Relaxed surfaces of Ho6OsO12 (R-3)

Miller indices refer to the conventional cell with roughly a = 9.8 Å, c = 9.3 Å. A slab's termination, or an adsorbate's site, needn't be the most stable one. Unless it was free, the lattice is the bulk crystal's, which may come from another functional.

A (0001) slab (24 Ho, 48 O and 4 Os atoms, net moment 8 μB), relaxed in r2SCAN:
76
Lattice="9.6564 0 0 4.7749 8.4454 0 0 0 26.6867" pbc="T T F"
O 8.143 0.401 7.78
O 1.168 1.269 7.778
O 5.365 6.969 7.813
O 8.427 4.163 8.064
O 11.528 5.428 8.13
O 8.871 7.535 8.157
Ho 10.444 3.586 8.627
Ho 7.436 5.99 8.572
Os 9.679 0.088 8.658
Ho 10.987 7.447 8.651
Ho 3.355 1.016 9.003
Ho 7.143 2.591 9.021
Ho 3.906 5.127 9.008
O 5.589 1.088 9.216
O 2.885 3.134 9.251
O 5.972 4.461 9.253
O 9.154 1.732 9.724
O 13.33 7.293 9.759
O 6.204 8.288 9.89
O 10.2 4.111 10.782
O 7.917 6.053 10.751
O 10.714 7.048 10.791
O 3.57 1.248 11.138
O 6.816 2.65 11.159
O 4.003 4.816 11.153
Ho 5.646 0.767 11.613
Ho 2.561 3.246 11.609
Ho 6.228 4.713 11.627
Os 9.603 5.731 11.824
Ho 8.865 2.279 11.996
Ho 12.965 6.77 12.006
Ho 7.009 8.148 12.073
O 7.676 0.404 12.394
O 1.247 1.683 12.436
O 5.515 6.631 12.441
O 8.495 4.467 12.82
O 11.233 5.407 12.85
O 9.06 7.317 12.85
O 5.35 1.33 13.836
O 3.177 3.24 13.837
O 5.916 4.18 13.867
O 8.896 2.016 14.246
O 13.164 6.964 14.251
O 6.735 8.242 14.293
Ho 7.401 0.499 14.614
Ho 1.445 1.877 14.68
Ho 5.546 6.368 14.691
Os 4.807 2.916 14.863
Ho 8.182 3.934 15.06
Ho 11.85 5.401 15.078
Ho 8.765 7.88 15.073
O 10.408 3.831 15.533
O 7.595 5.997 15.528
O 10.841 7.399 15.548
O 3.696 1.599 15.896
O 6.493 2.594 15.935
O 4.211 4.536 15.905
O 8.207 0.359 16.796
O 1.081 1.354 16.928
O 5.256 6.915 16.963
O 8.438 4.185 17.433
O 11.526 5.513 17.436
O 8.822 7.559 17.47
Ho 10.505 3.52 17.679
Ho 7.268 6.056 17.666
Ho 11.056 7.631 17.684
Os 9.614 0.113 18.029
Ho 3.423 1.2 18.036
Ho 6.975 2.657 18.115
Ho 3.966 5.061 18.059
O 5.539 1.112 18.53
O 2.883 3.219 18.557
O 5.983 4.484 18.623
O 9.045 1.678 18.874
O 13.243 7.378 18.908
O 6.267 8.246 18.907

A (21-31) slab (24 Ho, 48 O and 4 Os atoms, net moment 8 μB), relaxed in r2SCAN:
76
Lattice="6.3621 0 0 -2.8429 13.0637 0 0 0 28.2956" pbc="T T F"
O 3.974 3.145 8.194
O 0.445 11.447 8.765
O 0.125 0.191 8.95
O 0.221 7.555 8.853
O 3.86 5.699 9.217
O -0.152 4.331 9.335
Ho 1.088 9.516 9.488
Os 4.421 3.935 9.644
Ho 1.555 5.982 9.592
Ho 0.952 2.063 9.79
Ho -1.465 11.758 9.85
Ho 1.681 12.982 9.794
Ho 4.643 7.702 9.851
O 2.462 3.742 10.15
O 2.47 0.487 10.334
O 5.072 2.197 10.313
O 2.51 7.977 10.251
O -0.811 9.647 10.453
O 2.452 11.034 10.669
O 4.545 4.358 11.521
O 1.225 5.893 11.656
O 1.047 2.053 11.912
O 4.63 7.505 11.927
O 4.784 0.195 12.131
O -1.873 11.824 12.181
Ho 2.214 3.984 12.423
Ho 2.488 0.462 12.579
Ho 2.513 7.517 12.642
Os 2.597 11.453 12.624
Ho 5.397 2.405 12.679
Ho -0.921 9.523 12.716
Ho -0.681 5.968 12.999
O 0.684 11.121 13.025
O 3.2 9.65 13.143
O 3.312 2.397 13.417
O 0.508 7.857 13.372
O 0.288 4.097 13.557
O 3.292 5.595 13.723
O 2.745 11.814 14.572
O 2.23 0.248 14.739
O 5.569 1.949 14.879
O -0.833 9.552 14.924
O 2.838 7.759 15.153
O -1.008 6.288 15.27
Ho 0.356 11.441 15.296
Ho 3.483 1.94 15.616
Ho 0.596 7.885 15.579
Ho 0.031 3.883 15.717
Os 3.44 5.956 15.672
Ho 3.524 9.892 15.654
Ho 0.305 0.361 15.873
O 1.548 5.585 16.114
O 4.096 4.15 16.165
O 1.471 2.292 16.384
O 1.407 9.904 16.369
O -1.549 11.516 16.64
O 1.493 13.05 16.774
O 3.585 6.375 17.627
O 0.487 7.762 17.843
O 3.809 2.148 17.983
O 0.048 3.858 17.961
O 3.528 9.432 18.045
O 0.057 0.603 18.146
Ho 1.141 5.651 18.446
Ho 1.394 9.707 18.445
Ho 1.566 2.282 18.505
Ho 4.356 4.427 18.501
Os 4.459 0.41 18.652
Ho -1.879 11.427 18.703
Ho -1.413 7.892 18.808
O 2.67 0.014 18.961
O 2.178 11.71 19.079
O 2.394 4.154 19.346
O -0.545 9.854 19.443
O -0.77 5.962 19.531
O 4.907 1.2 20.101

A (10-11) slab (24 Ho, 48 O and 4 Os atoms, net moment 6 μB), relaxed in r2SCAN with the first 28 atoms held:
76
Lattice="8.3219 0 0 0.0359 9.6563 0 0 0 27.861" pbc="T T F"
O 2.782 1.927 11.715
O 6.961 6.756 11.715
O 0.156 1.194 11.852
Ho 3.626 3.967 11.939
O 4.335 6.022 11.852
Ho 7.805 8.795 11.939
Ho 6.795 2.527 12.394
Ho 2.652 7.355 12.394
O 5.633 0.482 12.517
O 1.49 5.31 12.517
O 5.481 4.003 13.29
O 1.338 8.831 13.29
Ho 1.671 1.368 13.499
Ho 5.85 6.196 13.499
O 0.167 3.194 13.931
O 4.346 8.022 13.931
O 2.745 3.702 14.179
O 6.924 8.53 14.179
Os 1.164 4.764 14.396
Os 5.343 9.592 14.396
O 3.725 0.997 14.613
O 7.904 5.825 14.613
O 6.303 1.505 14.861
O 2.16 6.333 14.861
Ho 4.8 3.331 15.293
Ho 0.657 8.159 15.293
O 0.99 0.697 15.502
O 5.169 5.525 15.502
O 7.025 9.161 6.971
O 4.205 4.121 7.903
O 7.825 2.015 8.269
Os 7.009 0.35 8.422
O 3.83 6.877 8.359
O 5.473 1.33 8.542
O 1.473 6.12 8.647
Os 3.086 5.201 8.656
O 2.698 0.764 9.138
Ho 6.273 3.519 9.052
O 6.711 5.584 9.199
Ho 2.178 8.338 9.156
O 0.258 9.585 9.321
O 2.259 4.095 9.941
O 6.27 9.05 9.879
Ho 1.181 2.007 10.077
Ho 5.351 6.961 10.147
Ho 4.331 0.815 10.529
Ho 0.189 5.59 10.518
O 7.829 3.492 10.635
O 3.664 8.384 10.733
O 5.198 2.892 10.796
O 1.076 7.614 10.871
O 0.846 4.187 16.241
O 4.973 8.936 16.232
Ho 7.997 2.169 16.348
Ho 3.833 6.988 16.413
Ho 7.114 5.486 16.874
Ho 2.891 0.743 16.955
O 3.566 2.843 17.008
O 6.297 3.477 16.958
O 7.757 7.63 17.014
O 2.124 8.313 16.953
O 7.001 1.049 17.904
O 5.483 6.586 18.118
Ho 6.151 8.792 18.146
O 1.243 1.961 18.174
Ho 2.032 4.011 18.157
O 2.845 6.198 18.432
O 4.317 0.408 18.646
O 0.211 5.354 18.588
Ho 0.885 7.362 18.581
Ho 5.268 2.4 18.712
O 3.841 3.92 19.585
Ho 8.191 1.191 19.673
Ho 4.398 5.841 19.702
O 7.885 8.708 19.681
O 6.69 2.404 20.291

A (0001) slab (36 Ho, 72 O and 6 Os atoms, net moment 12 μB), relaxed in r2SCAN with the first 38 atoms held:
114
Lattice="9.6564 0 0 4.7749 8.4454 0 0 0 32.8556" pbc="T T F"
O 3.226 3.247 13.839
O 5.346 1.317 13.865
O 5.855 4.152 13.856
O 13.185 6.938 14.245
O 8.867 2.001 14.261
O 6.744 8.291 14.294
Ho 7.395 0.451 14.638
Ho 1.405 1.913 14.669
Ho 5.587 6.403 14.707
Os 4.799 2.927 14.886
Ho 8.193 3.941 15.102
Ho 11.859 5.403 15.133
Ho 8.786 7.897 15.064
O 10.388 3.853 15.51
O 7.629 6.008 15.477
O 10.844 7.361 15.526
O 3.743 1.702 15.915
O 6.372 2.607 15.932
O 4.252 4.537 15.906
O 8.069 0.454 16.923
O 1.042 1.359 16.941
O 5.309 6.97 16.949
O 8.372 4.146 17.33
O 8.829 7.653 17.346
O 11.587 5.499 17.378
Ho 7.358 6.103 17.723
Ho 10.43 3.61 17.792
Ho 11.024 7.566 17.753
Os 9.643 0.134 17.97
Ho 3.973 5.104 18.148
Ho 3.38 1.148 18.187
Ho 7.046 2.611 18.217
O 5.575 1.061 18.594
O 2.816 3.215 18.562
O 6.032 4.568 18.61
O 9.095 1.744 18.991
O 13.362 7.355 18.999
O 6.334 8.26 19.017
O 8.139 0.401 7.789
O 1.164 1.27 7.783
O 5.366 6.968 7.82
O 8.423 4.152 8.053
O 11.531 5.429 8.125
O 8.869 7.536 8.151
Ho 10.441 3.587 8.617
Ho 7.44 5.984 8.56
Os 9.675 0.087 8.666
Ho 10.983 7.446 8.654
Ho 3.352 1.016 9.005
Ho 7.141 2.581 9.024
Ho 3.909 5.133 9.005
O 5.584 1.084 9.219
O 2.882 3.137 9.251
O 5.975 4.46 9.253
O 9.148 1.728 9.733
O 13.337 7.291 9.766
O 6.201 8.297 9.899
O 7.921 6.053 10.732
O 10.193 4.108 10.765
O 10.719 7.042 10.788
O 3.565 1.259 11.14
O 6.805 2.643 11.162
O 4.011 4.815 11.154
Ho 5.637 0.754 11.63
Ho 2.549 3.261 11.584
Ho 6.244 4.719 11.607
Os 9.604 5.724 11.821
Ho 8.844 2.273 12.006
Ho 12.97 6.758 12.021
Ho 7.009 8.163 12.077
O 7.667 0.392 12.407
O 1.242 1.715 12.447
O 5.537 6.627 12.451
O 8.477 4.46 12.802
O 11.236 5.386 12.834
O 9.059 7.322 12.822
O 10.158 4.184 20.033
O 7.981 6.12 20.021
O 10.739 7.047 20.053
O 3.543 1.346 20.408
O 6.775 2.669 20.448
O 4.023 4.88 20.405
Ho 5.597 0.788 20.85
Ho 2.551 3.344 20.779
Ho 6.246 4.749 20.835
Os 9.613 5.783 21.035
Ho 8.805 2.307 21.226
Ho 12.972 6.788 21.248
Ho 7.011 8.246 21.272
O 7.636 0.418 21.693
O 1.22 1.802 21.716
O 5.549 6.692 21.702
O 8.497 4.465 22.067
O 11.295 5.454 22.123
O 9.024 7.398 22.091
O 3.359 3.21 22.957
O 5.293 1.333 23.122
O 5.88 4.216 23.089
O 8.858 1.977 23.636
O 13.241 7.047 23.602
O 6.678 8.37 23.604
Ho 7.301 0.48 23.832
Ho 1.433 2.046 23.851
Ho 5.651 6.373 23.85
Os 4.766 2.974 24.189
Ho 8.234 4.061 24.202
Ho 8.775 7.92 24.239
Ho 11.777 5.522 24.296
O 10.347 3.971 24.704
O 7.685 6.078 24.731
O 10.794 7.355 24.803
O 4.194 4.539 25.036
O 3.621 1.792 25.073
O 6.303 2.66 25.067

A (0001) slab (24 Ho, 48 O and 4 Os atoms, net moment 8 μB), relaxed in r2SCAN+rVV10:
76
Lattice="9.6275 0 0 4.7668 8.4247 0 0 0 26.6561" pbc="T T F"
O 8.102 0.412 7.781
O 1.161 1.268 7.777
O 5.337 6.946 7.809
O 8.397 4.157 8.063
O 11.492 5.417 8.122
O 8.846 7.519 8.149
Ho 10.411 3.577 8.62
Ho 7.406 5.985 8.571
Ho 10.959 7.434 8.643
Os 9.639 0.089 8.658
Ho 3.335 1.014 8.999
Ho 7.119 2.583 9.016
Ho 3.893 5.117 9.002
O 5.564 1.086 9.219
O 2.875 3.13 9.248
O 5.954 4.45 9.254
O 9.13 1.725 9.725
O 13.286 7.281 9.757
O 6.194 8.255 9.88
O 7.891 6.051 10.745
O 10.159 4.098 10.77
O 10.689 7.027 10.782
O 3.552 1.249 11.131
O 3.99 4.806 11.145
O 6.79 2.642 11.151
Ho 5.621 0.763 11.603
Ho 2.548 3.243 11.599
Ho 6.209 4.702 11.617
Os 9.573 5.717 11.811
Ho 8.834 2.275 11.987
Ho 12.921 6.753 11.997
Ho 6.991 8.125 12.059
O 7.649 0.406 12.382
O 1.239 1.677 12.421
O 5.494 6.616 12.427
O 8.46 4.459 12.806
O 11.2 5.382 12.834
O 9.041 7.305 12.837
O 5.32 1.321 13.819
O 3.161 3.244 13.822
O 5.901 4.168 13.85
O 8.867 2.01 14.229
O 13.122 6.949 14.235
O 6.713 8.221 14.274
Ho 7.37 0.501 14.597
Ho 1.44 1.873 14.659
Ho 5.527 6.351 14.669
Os 4.788 2.909 14.845
Ho 8.152 3.925 15.039
Ho 11.813 5.384 15.057
Ho 8.74 7.863 15.053
O 10.371 3.82 15.511
O 7.571 5.984 15.505
O 10.809 7.378 15.525
O 3.672 1.599 15.875
O 6.47 2.576 15.911
O 4.202 4.528 15.886
O 8.168 0.371 16.776
O 1.076 1.345 16.899
O 5.231 6.901 16.931
O 8.407 4.176 17.402
O 11.486 5.496 17.408
O 8.797 7.54 17.438
Ho 7.242 6.044 17.64
Ho 10.468 3.509 17.654
Ho 11.026 7.612 17.658
Os 9.582 0.113 17.998
Ho 3.402 1.192 18.013
Ho 3.95 5.049 18.036
Ho 6.956 2.641 18.085
O 5.515 1.107 18.507
O 2.869 3.209 18.534
O 5.964 4.47 18.593
O 9.024 1.68 18.847
O 13.2 7.359 18.879
O 6.259 8.214 18.875

A (21-31) slab (24 Ho, 48 O and 4 Os atoms, net moment 8 μB), relaxed in r2SCAN+rVV10:
76
Lattice="6.3463 0 0 -2.8344 13.0219 0 0 0 28.2627" pbc="T T F"
O 3.95 3.126 8.198
O 0.211 7.539 8.844
O 0.431 11.42 8.76
O 0.112 0.204 8.937
O 3.839 5.689 9.204
O -0.158 4.322 9.33
Ho 1.078 9.495 9.485
Os 4.398 3.929 9.64
Ho 1.539 5.967 9.587
Ho 0.938 2.069 9.781
Ho 4.621 7.686 9.843
Ho -1.478 11.727 9.845
Ho 1.666 12.953 9.786
O 2.444 3.741 10.146
O 2.452 0.498 10.325
O 5.046 2.196 10.315
O 2.49 7.958 10.258
O -0.82 9.625 10.447
O 2.449 11.007 10.654
O 4.524 4.358 11.514
O 1.203 5.879 11.647
O 1.035 2.054 11.902
O 4.61 7.488 11.915
O 4.766 0.206 12.118
O -1.873 11.793 12.174
Ho 2.198 3.98 12.414
Ho 2.474 0.467 12.564
Ho 2.496 7.5 12.627
Os 2.583 11.424 12.61
Ho 5.375 2.405 12.667
Ho -0.929 9.5 12.703
Ho -0.692 5.954 12.988
O 0.671 11.096 13.003
O 3.18 9.624 13.132
O 3.294 2.397 13.405
O 0.496 7.84 13.357
O 0.28 4.09 13.545
O 3.279 5.581 13.707
O 2.725 11.785 14.556
O 2.212 0.255 14.718
O 5.545 1.947 14.858
O -0.838 9.526 14.906
O 2.824 7.742 15.13
O -1.013 6.27 15.26
Ho 0.35 11.412 15.274
Ho 3.464 1.939 15.596
Ho 0.587 7.866 15.56
Ho 3.508 9.866 15.636
Ho 0.018 3.877 15.698
Os 3.421 5.942 15.653
Ho 0.294 0.365 15.849
O 4.073 4.139 16.145
O 1.53 5.574 16.088
O 1.394 9.878 16.348
O 1.457 2.291 16.361
O -1.546 11.487 16.616
O 1.48 13.008 16.749
O 3.555 6.359 17.609
O 0.478 7.741 17.816
O 3.792 2.149 17.948
O 0.041 3.846 17.938
O 3.514 9.408 18.005
O 0.048 0.603 18.116
Ho 1.136 5.639 18.417
Ho 1.383 9.681 18.42
Ho 1.554 2.275 18.481
Ho 4.338 4.413 18.477
Os 4.44 0.416 18.623
Ho -1.881 11.399 18.676
Ho -1.421 7.871 18.778
O 2.65 0.022 18.933
O 2.165 11.678 19.059
O 2.38 4.14 19.325
O -0.553 9.827 19.419
O -0.773 5.946 19.503
O 4.889 1.218 20.065

A (10-11) slab (24 Ho, 48 O and 4 Os atoms, net moment 6 μB), relaxed in r2SCAN+rVV10 with the first 28 atoms held:
76
Lattice="8.2992 0 0 0.0278 9.6274 0 0 0 27.8278" pbc="T T F"
O 2.771 1.921 11.695
O 6.935 6.734 11.695
O 0.151 1.195 11.832
O 4.315 6.009 11.832
Ho 3.607 3.958 11.922
Ho 7.771 8.772 11.922
Ho 6.769 2.521 12.377
Ho 2.633 7.334 12.377
O 5.612 0.475 12.493
O 1.476 5.289 12.493
O 5.459 3.996 13.268
O 1.323 8.81 13.268
Ho 1.661 1.373 13.478
Ho 5.825 6.187 13.478
O 0.15 3.185 13.914
O 4.313 7.999 13.914
O 2.727 3.684 14.155
O 6.89 8.497 14.155
Os 1.151 4.752 14.37
Os 5.314 9.566 14.37
O 3.71 1.008 14.586
O 7.874 5.821 14.586
O 6.287 1.506 14.827
O 2.152 6.319 14.827
Ho 4.776 3.318 15.262
Ho 0.64 8.132 15.262
O 0.978 0.695 15.473
O 5.142 5.508 15.473
O 7.003 9.112 6.978
O 4.189 4.102 7.903
O 7.807 2.007 8.258
O 3.815 6.862 8.342
Os 6.989 0.345 8.421
O 5.453 1.325 8.527
Os 3.071 5.188 8.648
O 1.459 6.104 8.631
Ho 6.252 3.509 9.036
O 2.69 0.768 9.116
Ho 2.161 8.316 9.141
O 6.689 5.573 9.178
O 0.245 9.556 9.335
O 2.242 4.088 9.935
O 6.238 9.026 9.879
Ho 1.173 2.005 10.062
Ho 5.327 6.941 10.132
Ho 4.317 0.815 10.513
Ho 0.182 5.574 10.503
O 7.8 3.482 10.622
O 3.642 8.361 10.717
O 5.177 2.889 10.779
O 1.064 7.592 10.856
O 0.834 4.186 16.214
O 4.943 8.92 16.204
Ho 7.969 2.168 16.315
Ho 3.809 6.968 16.381
Ho 7.082 5.474 16.839
Ho 2.872 0.743 16.918
O 6.268 3.468 16.924
O 2.103 8.289 16.92
O 3.545 2.843 16.978
O 7.718 7.615 16.983
O 6.97 1.049 17.867
O 1.23 1.955 18.131
Ho 2.014 4.006 18.127
O 5.456 6.564 18.078
Ho 6.115 8.767 18.117
O 2.826 6.184 18.398
Ho 0.87 7.347 18.549
O 4.289 0.405 18.616
O 0.194 5.341 18.557
Ho 5.24 2.399 18.671
Ho 8.161 1.196 19.633
O 3.814 3.908 19.553
O 7.841 8.686 19.649
Ho 4.38 5.826 19.668
O 6.668 2.423 20.243

A (0001) slab (36 Ho, 72 O and 6 Os atoms, net moment 12 μB), relaxed in r2SCAN+rVV10 with the first 38 atoms held:
114
Lattice="9.6275 0 0 4.7668 8.4247 0 0 0 32.807" pbc="T T F"
O 5.317 1.311 13.846
O 3.21 3.251 13.821
O 5.844 4.14 13.84
O 8.838 1.995 14.245
O 13.142 6.923 14.227
O 6.719 8.269 14.277
Ho 7.366 0.453 14.621
Ho 1.402 1.91 14.652
Ho 5.567 6.385 14.687
Os 4.78 2.92 14.866
Ho 8.759 7.88 15.044
Ho 8.158 3.931 15.079
Ho 11.821 5.388 15.111
O 10.349 3.845 15.487
O 7.607 5.996 15.454
O 10.812 7.342 15.504
O 3.715 1.7 15.891
O 6.35 2.59 15.911
O 4.242 4.529 15.886
O 8.035 0.465 16.896
O 1.042 1.354 16.916
O 5.282 6.95 16.921
O 8.34 4.137 17.303
O 8.803 7.634 17.32
O 11.545 5.483 17.353
Ho 7.331 6.092 17.696
Ho 10.994 7.549 17.728
Ho 10.393 3.6 17.763
Os 9.605 0.135 17.941
Ho 3.958 5.094 18.12
Ho 3.356 1.145 18.155
Ho 7.019 2.602 18.186
O 2.805 3.21 18.53
O 5.547 1.059 18.562
O 6.01 4.556 18.58
O 9.068 1.744 18.961
O 13.308 7.339 18.967
O 6.315 8.229 18.986
O 8.099 0.412 7.79
O 1.157 1.268 7.783
O 5.338 6.945 7.818
O 8.392 4.145 8.051
O 11.495 5.417 8.119
O 8.844 7.52 8.145
Ho 10.406 3.577 8.611
Ho 7.41 5.979 8.559
Ho 10.956 7.432 8.648
Os 9.637 0.088 8.667
Ho 3.333 1.013 9.002
Ho 7.117 2.574 9.021
Ho 3.896 5.122 9.001
O 5.56 1.082 9.224
O 2.872 3.133 9.249
O 5.957 4.45 9.256
O 9.123 1.723 9.735
O 13.291 7.279 9.765
O 6.192 8.264 9.889
O 7.895 6.051 10.729
O 10.151 4.096 10.756
O 10.694 7.02 10.781
O 3.547 1.26 11.134
O 3.999 4.804 11.147
O 6.779 2.636 11.157
Ho 5.613 0.751 11.619
Ho 2.536 3.257 11.575
Ho 6.224 4.708 11.599
Os 9.573 5.711 11.81
Ho 8.814 2.27 11.997
Ho 12.926 6.741 12.01
Ho 6.991 8.141 12.065
O 7.641 0.394 12.394
O 1.235 1.709 12.435
O 5.515 6.613 12.437
O 8.443 4.453 12.792
O 11.202 5.363 12.822
O 9.039 7.31 12.812
O 10.113 4.169 19.995
O 7.95 6.117 19.985
O 10.709 7.027 20.015
O 3.522 1.346 20.372
O 6.744 2.661 20.413
O 4.009 4.867 20.37
Ho 2.534 3.339 20.742
Ho 5.571 0.785 20.81
Ho 6.226 4.738 20.797
Os 9.579 5.769 20.997
Ho 8.772 2.304 21.188
Ho 12.927 6.772 21.208
Ho 6.989 8.223 21.232
O 7.606 0.419 21.65
O 1.21 1.795 21.672
O 5.526 6.676 21.66
O 8.458 4.459 22.026
O 11.256 5.429 22.078
O 9.001 7.384 22.051
O 3.333 3.216 22.918
O 5.861 4.201 23.042
O 5.262 1.332 23.072
O 8.825 1.973 23.583
O 13.195 7.03 23.551
O 6.653 8.347 23.558
Ho 7.268 0.481 23.786
Ho 1.425 2.042 23.805
Ho 5.628 6.357 23.806
Os 4.748 2.967 24.14
Ho 8.196 4.047 24.159
Ho 11.742 5.501 24.247
Ho 8.746 7.902 24.196
O 10.307 3.959 24.662
O 7.657 6.063 24.688
O 10.76 7.334 24.756
O 3.6 1.786 25.024
O 6.286 2.643 25.017
O 4.187 4.535 24.989
